Relaxed structures from a DFT study of SiI2CH3 adsorbed on Si-terminated C49-TiSi2(021) (axes a < c < b)

They can include metastable forms and reference structures, such as a clean host or a free molecule. Learned potentials proposed many of the starting structures, and made any amorphous part.

A slab (CH3I2Si61Ti30), relaxed in rev-vdW-DF2 with the first 50 atoms held:
97
Lattice="11.7086 0 0 -1.6479 11.592 0 0 0 27.5" pbc="T T F"
Si 1.822 2.099 6
Si 10.859 4.418 6
Si 8.188 6.736 6
Si 5.517 9.055 6
Si 2.845 11.373 6
Si 8.806 2.053 6.371
Si 6.135 4.371 6.371
Si 3.464 6.689 6.371
Si 0.793 9.008 6.371
Si 9.83 11.326 6.371
Ti 7.108 0.096 7.026
Ti 4.437 2.414 7.026
Ti 1.766 4.732 7.026
Ti -0.906 7.051 7.026
Ti 8.132 9.369 7.026
Ti 11.299 2.226 7.299
Ti 8.627 4.544 7.299
Ti 5.956 6.863 7.299
Ti 3.285 9.181 7.299
Ti 0.614 11.499 7.299
Si 9.6 0.269 7.954
Si 6.929 2.587 7.954
Si 4.258 4.906 7.954
Si 1.586 7.224 7.954
Si -1.085 9.543 7.954
Si 4.876 0.222 8.325
Si 2.205 2.541 8.325
Si -0.466 4.859 8.325
Si 8.571 7.177 8.325
Si 5.9 9.496 8.325
Si 0.732 0.844 9.162
Si 9.77 3.162 9.162
Si 7.098 5.481 9.162
Si 4.427 7.799 9.162
Si 1.756 10.117 9.162
Si 7.717 0.797 9.533
Si 5.045 3.115 9.533
Si 2.374 5.434 9.533
Si -0.297 7.752 9.533
Si 8.74 10.07 9.533
Ti 3.347 1.158 10.188
Ti 0.676 3.477 10.188
Ti 9.713 5.795 10.188
Ti 7.042 8.114 10.188
Ti 4.371 10.432 10.188
Ti 10.209 0.97 10.46
Ti 7.538 3.289 10.46
Ti 4.866 5.607 10.46
Ti 2.195 7.926 10.46
Ti -0.476 10.244 10.46
Si 5.846 1.338 11.133
Si 3.176 3.656 11.134
Si 0.5 5.973 11.148
Si 9.538 8.294 11.136
Si 6.868 10.613 11.132
Si 1.145 1.313 11.508
Si 10.16 3.611 11.489
Si 7.508 5.956 11.51
Si 4.845 8.282 11.512
Si 2.174 10.599 11.512
Si 8.703 1.934 12.317
Si 6.032 4.262 12.326
Si 3.378 6.584 12.317
Si 0.701 8.908 12.316
Si 9.737 11.206 12.325
Si 3.933 1.819 12.809
Si 1.274 4.14 12.843
Si 10.287 6.481 12.849
Si 7.612 8.791 12.801
Si 4.953 11.103 12.807
Ti 11.254 2.151 13.312
Ti 8.562 4.485 13.315
Ti 5.908 6.811 13.333
Ti 3.245 9.136 13.331
Ti 0.568 11.442 13.335
Ti 6.472 2.05 13.619
Ti 3.785 4.365 13.615
Ti 1.141 6.71 13.572
Ti 10.153 8.996 13.619
Ti 7.485 11.334 13.615
Si -0.638 4.664 14.281
Si 8.438 7.082 14.34
Si 4.808 0.125 14.365
Si 2.13 2.41 14.352
Si 5.818 9.414 14.366
Si 6.22 4.462 14.643
Si 3.548 6.793 14.631
Si 0.882 9.101 14.63
Si 9.909 11.423 14.641
Si 8.901 2.157 14.656
Si -0.393 4.841 16.629
H 1.744 3.667 17.087
H 1.95 5.442 17.117
C 1.292 4.614 17.418
I 9.888 2.969 17.573
I 10.369 6.927 17.598
H 1.187 4.613 18.512

A slab (CH3I2Si61Ti30), relaxed in rev-vdW-DF2 with the first 50 atoms held:
97
Lattice="11.7086 0 0 -1.6479 11.592 0 0 0 27.5" pbc="T T F"
Si 1.822 2.099 6
Si 10.859 4.418 6
Si 8.188 6.736 6
Si 5.517 9.055 6
Si 2.845 11.373 6
Si 8.806 2.053 6.371
Si 6.135 4.371 6.371
Si 3.464 6.689 6.371
Si 0.793 9.008 6.371
Si 9.83 11.326 6.371
Ti 7.108 0.096 7.026
Ti 4.437 2.414 7.026
Ti 1.766 4.732 7.026
Ti -0.906 7.051 7.026
Ti 8.132 9.369 7.026
Ti 11.299 2.226 7.299
Ti 8.627 4.544 7.299
Ti 5.956 6.863 7.299
Ti 3.285 9.181 7.299
Ti 0.614 11.499 7.299
Si 9.6 0.269 7.954
Si 6.929 2.587 7.954
Si 4.258 4.906 7.954
Si 1.586 7.224 7.954
Si -1.085 9.543 7.954
Si 4.876 0.222 8.325
Si 2.205 2.541 8.325
Si -0.466 4.859 8.325
Si 8.571 7.177 8.325
Si 5.9 9.496 8.325
Si 0.732 0.844 9.162
Si 9.77 3.162 9.162
Si 7.098 5.481 9.162
Si 4.427 7.799 9.162
Si 1.756 10.117 9.162
Si 7.717 0.797 9.533
Si 5.045 3.115 9.533
Si 2.374 5.434 9.533
Si -0.297 7.752 9.533
Si 8.74 10.07 9.533
Ti 3.347 1.158 10.188
Ti 0.676 3.477 10.188
Ti 9.713 5.795 10.188
Ti 7.042 8.114 10.188
Ti 4.371 10.432 10.188
Ti 10.209 0.97 10.46
Ti 7.538 3.289 10.46
Ti 4.866 5.607 10.46
Ti 2.195 7.926 10.46
Ti -0.476 10.244 10.46
Si 5.844 1.353 11.139
Si 3.188 3.657 11.14
Si 0.504 5.974 11.13
Si 9.54 8.295 11.142
Si 6.869 10.613 11.131
Si 1.143 1.323 11.508
Si 10.193 3.615 11.476
Si 7.485 5.929 11.507
Si 4.818 8.28 11.478
Si 2.172 10.594 11.507
Si 8.694 1.943 12.322
Si 3.37 6.561 12.325
Si 0.707 8.898 12.319
Si 9.732 11.226 12.32
Si 6.083 4.312 12.553
Si 3.915 1.812 12.777
Si 1.261 4.148 12.783
Si 10.317 6.475 12.796
Si 7.63 8.806 12.802
Si 4.954 11.107 12.78
Ti 11.233 2.182 13.319
Ti 8.712 4.478 13.287
Ti 5.877 6.936 13.303
Ti 3.249 9.113 13.316
Ti 0.558 11.435 13.317
Ti 6.433 2.005 13.642
Ti 3.751 4.334 13.643
Ti 1.14 6.692 13.609
Ti 10.186 9.037 13.604
Ti 7.488 11.351 13.613
Si 4.753 0.041 14.279
Si 2.047 2.391 14.283
Si -0.507 4.76 14.33
Si 5.809 9.449 14.33
Si 8.601 7.199 14.458
Si 8.851 2.19 14.64
Si 3.579 6.763 14.636
Si 0.895 9.098 14.635
Si 9.905 11.44 14.637
Si 7.122 5.491 14.942
I 4.979 3.038 16.079
Si 6.601 4.82 17.068
H 4.757 6.327 17.703
C 5.6 5.874 18.247
I 8.376 3.606 18.279
H 6.24 6.678 18.642
H 5.218 5.279 19.088

A slab (CH3I2Si61Ti30), relaxed in rev-vdW-DF2 with the first 50 atoms held:
97
Lattice="11.7086 0 0 -1.6479 11.592 0 0 0 27.5" pbc="T T F"
Si 1.822 2.099 6
Si 10.859 4.418 6
Si 8.188 6.736 6
Si 5.517 9.055 6
Si 2.845 11.373 6
Si 8.806 2.053 6.371
Si 6.135 4.371 6.371
Si 3.464 6.689 6.371
Si 0.793 9.008 6.371
Si 9.83 11.326 6.371
Ti 7.108 0.096 7.026
Ti 4.437 2.414 7.026
Ti 1.766 4.732 7.026
Ti -0.906 7.051 7.026
Ti 8.132 9.369 7.026
Ti 11.299 2.226 7.299
Ti 8.627 4.544 7.299
Ti 5.956 6.863 7.299
Ti 3.285 9.181 7.299
Ti 0.614 11.499 7.299
Si 9.6 0.269 7.954
Si 6.929 2.587 7.954
Si 4.258 4.906 7.954
Si 1.586 7.224 7.954
Si -1.085 9.543 7.954
Si 4.876 0.222 8.325
Si 2.205 2.541 8.325
Si -0.466 4.859 8.325
Si 8.571 7.177 8.325
Si 5.9 9.496 8.325
Si 0.732 0.844 9.162
Si 9.77 3.162 9.162
Si 7.098 5.481 9.162
Si 4.427 7.799 9.162
Si 1.756 10.117 9.162
Si 7.717 0.797 9.533
Si 5.045 3.115 9.533
Si 2.374 5.434 9.533
Si -0.297 7.752 9.533
Si 8.74 10.07 9.533
Ti 3.347 1.158 10.188
Ti 0.676 3.477 10.188
Ti 9.713 5.795 10.188
Ti 7.042 8.114 10.188
Ti 4.371 10.432 10.188
Ti 10.209 0.97 10.46
Ti 7.538 3.289 10.46
Ti 4.866 5.607 10.46
Ti 2.195 7.926 10.46
Ti -0.476 10.244 10.46
Si 5.847 1.35 11.139
Si 3.186 3.656 11.142
Si 0.503 5.978 11.128
Si 9.54 8.292 11.137
Si 6.866 10.611 11.128
Si 1.11 1.287 11.48
Si 10.182 3.618 11.486
Si 7.484 5.924 11.491
Si 4.825 8.286 11.486
Si 2.175 10.584 11.505
Si 8.678 1.935 12.315
Si 3.369 6.573 12.307
Si 0.701 8.881 12.313
Si 9.716 11.206 12.322
Si 6.12 4.344 12.605
Si 3.931 1.81 12.793
Si 1.253 4.169 12.803
Si 10.321 6.469 12.793
Si 7.628 8.811 12.789
Si 4.951 11.097 12.774
Ti 11.211 2.171 13.319
Ti 8.697 4.481 13.326
Ti 5.887 6.938 13.316
Ti 3.239 9.11 13.326
Ti 0.559 11.401 13.289
Ti 6.415 1.996 13.638
Ti 3.772 4.367 13.576
Ti 1.141 6.682 13.606
Ti 10.171 9.019 13.605
Ti 7.483 11.341 13.609
Si 1.979 2.297 14.19
Si 4.777 0.029 14.297
Si -0.523 4.772 14.348
Si 5.82 9.447 14.339
Si 8.555 7.16 14.411
Si 8.84 2.165 14.626
Si 3.587 6.749 14.617
Si 0.882 9.091 14.627
Si 9.92 11.443 14.634
Si 7.03 5.44 15.009
I 5.101 3.297 16.062
Si 2.589 2.551 16.399
H 2.015 4.9 16.942
C 1.925 3.939 17.47
H 0.861 3.744 17.671
I 2.501 0.467 17.752
H 2.464 3.986 18.427

A slab (CH3I2Si61Ti30), relaxed in rev-vdW-DF2 with the first 50 atoms held:
97
Lattice="11.7086 0 0 -1.6479 11.592 0 0 0 27.5" pbc="T T F"
Si 1.822 2.099 6
Si 10.859 4.418 6
Si 8.188 6.736 6
Si 5.517 9.055 6
Si 2.845 11.373 6
Si 8.806 2.053 6.371
Si 6.135 4.371 6.371
Si 3.464 6.689 6.371
Si 0.793 9.008 6.371
Si 9.83 11.326 6.371
Ti 7.108 0.096 7.026
Ti 4.437 2.414 7.026
Ti 1.766 4.732 7.026
Ti -0.906 7.051 7.026
Ti 8.132 9.369 7.026
Ti 11.299 2.226 7.299
Ti 8.627 4.544 7.299
Ti 5.956 6.863 7.299
Ti 3.285 9.181 7.299
Ti 0.614 11.499 7.299
Si 9.6 0.269 7.954
Si 6.929 2.587 7.954
Si 4.258 4.906 7.954
Si 1.586 7.224 7.954
Si -1.085 9.543 7.954
Si 4.876 0.222 8.325
Si 2.205 2.541 8.325
Si -0.466 4.859 8.325
Si 8.571 7.177 8.325
Si 5.9 9.496 8.325
Si 0.732 0.844 9.162
Si 9.77 3.162 9.162
Si 7.098 5.481 9.162
Si 4.427 7.799 9.162
Si 1.756 10.117 9.162
Si 7.717 0.797 9.533
Si 5.045 3.115 9.533
Si 2.374 5.434 9.533
Si -0.297 7.752 9.533
Si 8.74 10.07 9.533
Ti 3.347 1.158 10.188
Ti 0.676 3.477 10.188
Ti 9.713 5.795 10.188
Ti 7.042 8.114 10.188
Ti 4.371 10.432 10.188
Ti 10.209 0.97 10.46
Ti 7.538 3.289 10.46
Ti 4.866 5.607 10.46
Ti 2.195 7.926 10.46
Ti -0.476 10.244 10.46
Si 5.836 1.346 11.123
Si 3.168 3.653 11.133
Si 0.499 5.968 11.134
Si 9.547 8.289 11.126
Si 6.88 10.611 11.135
Si 1.129 1.309 11.509
Si 10.189 3.637 11.509
Si 7.516 5.945 11.498
Si 4.808 8.224 11.488
Si 2.121 10.564 11.478
Si 8.719 1.943 12.315
Si 6.039 4.251 12.306
Si 3.344 6.536 12.319
Si 0.665 8.881 12.32
Si 9.71 11.21 12.331
Si 3.912 1.855 12.826
Si 1.249 4.133 12.815
Si 10.291 6.456 12.812
Si 7.672 8.758 12.813
Si 4.954 11.143 12.779
Ti 11.243 2.165 13.347
Ti 8.585 4.494 13.32
Ti 5.921 6.755 13.319
Ti 3.19 9.097 13.278
Ti 0.545 11.445 13.344
Ti 6.476 2.072 13.549
Ti 3.791 4.352 13.614
Ti 1.113 6.681 13.615
Ti 10.152 9.002 13.62
Ti 7.452 11.323 13.625
Si 5.646 9.194 14.058
Si 3.066 11.588 14.239
Si 2.111 2.44 14.377
Si -0.551 4.762 14.367
Si 8.496 7.052 14.374
Si 8.88 2.194 14.622
Si 6.222 4.453 14.625
Si 3.537 6.776 14.639
Si 0.879 9.102 14.645
Si 9.915 11.425 14.643
I 6.427 10.493 16.375
Si 3.926 11.562 16.404
H 6.597 2.161 16.965
C 5.861 1.502 17.449
H 4.904 2.044 17.524
I 2.681 9.946 17.835
H 6.204 1.236 18.458

A slab (CH3I2Si61Ti30), relaxed in rev-vdW-DF2 with the first 50 atoms held:
97
Lattice="11.7086 0 0 -1.6479 11.592 0 0 0 27.5" pbc="T T F"
Si 1.822 2.099 6
Si 10.859 4.418 6
Si 8.188 6.736 6
Si 5.517 9.055 6
Si 2.845 11.373 6
Si 8.806 2.053 6.371
Si 6.135 4.371 6.371
Si 3.464 6.689 6.371
Si 0.793 9.008 6.371
Si 9.83 11.326 6.371
Ti 7.108 0.096 7.026
Ti 4.437 2.414 7.026
Ti 1.766 4.732 7.026
Ti -0.906 7.051 7.026
Ti 8.132 9.369 7.026
Ti 11.299 2.226 7.299
Ti 8.627 4.544 7.299
Ti 5.956 6.863 7.299
Ti 3.285 9.181 7.299
Ti 0.614 11.499 7.299
Si 9.6 0.269 7.954
Si 6.929 2.587 7.954
Si 4.258 4.906 7.954
Si 1.586 7.224 7.954
Si -1.085 9.543 7.954
Si 4.876 0.222 8.325
Si 2.205 2.541 8.325
Si -0.466 4.859 8.325
Si 8.571 7.177 8.325
Si 5.9 9.496 8.325
Si 0.732 0.844 9.162
Si 9.77 3.162 9.162
Si 7.098 5.481 9.162
Si 4.427 7.799 9.162
Si 1.756 10.117 9.162
Si 7.717 0.797 9.533
Si 5.045 3.115 9.533
Si 2.374 5.434 9.533
Si -0.297 7.752 9.533
Si 8.74 10.07 9.533
Ti 3.347 1.158 10.188
Ti 0.676 3.477 10.188
Ti 9.713 5.795 10.188
Ti 7.042 8.114 10.188
Ti 4.371 10.432 10.188
Ti 10.209 0.97 10.46
Ti 7.538 3.289 10.46
Ti 4.866 5.607 10.46
Ti 2.195 7.926 10.46
Ti -0.476 10.244 10.46
Si 5.846 1.338 11.132
Si 3.174 3.655 11.136
Si 0.5 5.972 11.148
Si 9.539 8.296 11.134
Si 6.868 10.613 11.133
Si 1.146 1.316 11.51
Si 10.159 3.612 11.489
Si 7.505 5.955 11.508
Si 4.845 8.281 11.512
Si 2.175 10.599 11.512
Si 8.703 1.933 12.317
Si 6.029 4.262 12.325
Si 3.378 6.584 12.316
Si 0.701 8.908 12.317
Si 9.737 11.208 12.326
Si 3.937 1.819 12.802
Si 10.286 6.481 12.843
Si 7.614 8.787 12.809
Si 4.953 11.104 12.807
Si 1.274 4.141 12.85
Ti 11.25 2.153 13.314
Ti 8.56 4.489 13.312
Ti 5.906 6.809 13.334
Ti 3.245 9.136 13.331
Ti 0.569 11.444 13.333
Ti 6.473 2.051 13.616
Ti 3.783 4.364 13.619
Ti 1.14 6.711 13.572
Ti 10.155 8.998 13.615
Ti 7.485 11.334 13.618
Si 2.13 2.397 14.342
Si -0.637 4.662 14.281
Si 4.807 0.13 14.366
Si 8.453 7.084 14.351
Si 5.813 9.415 14.365
Si 6.22 4.464 14.641
Si 3.544 6.792 14.629
Si 0.883 9.105 14.631
Si 9.908 11.423 14.643
Si 8.898 2.161 14.656
Si -0.498 4.93 16.629
H 9.681 6.826 17.115
H -0.319 7.346 17.086
C 10.703 6.552 17.418
I 9.617 3.199 17.574
I 1.723 4.359 17.593
H 10.756 6.461 18.512
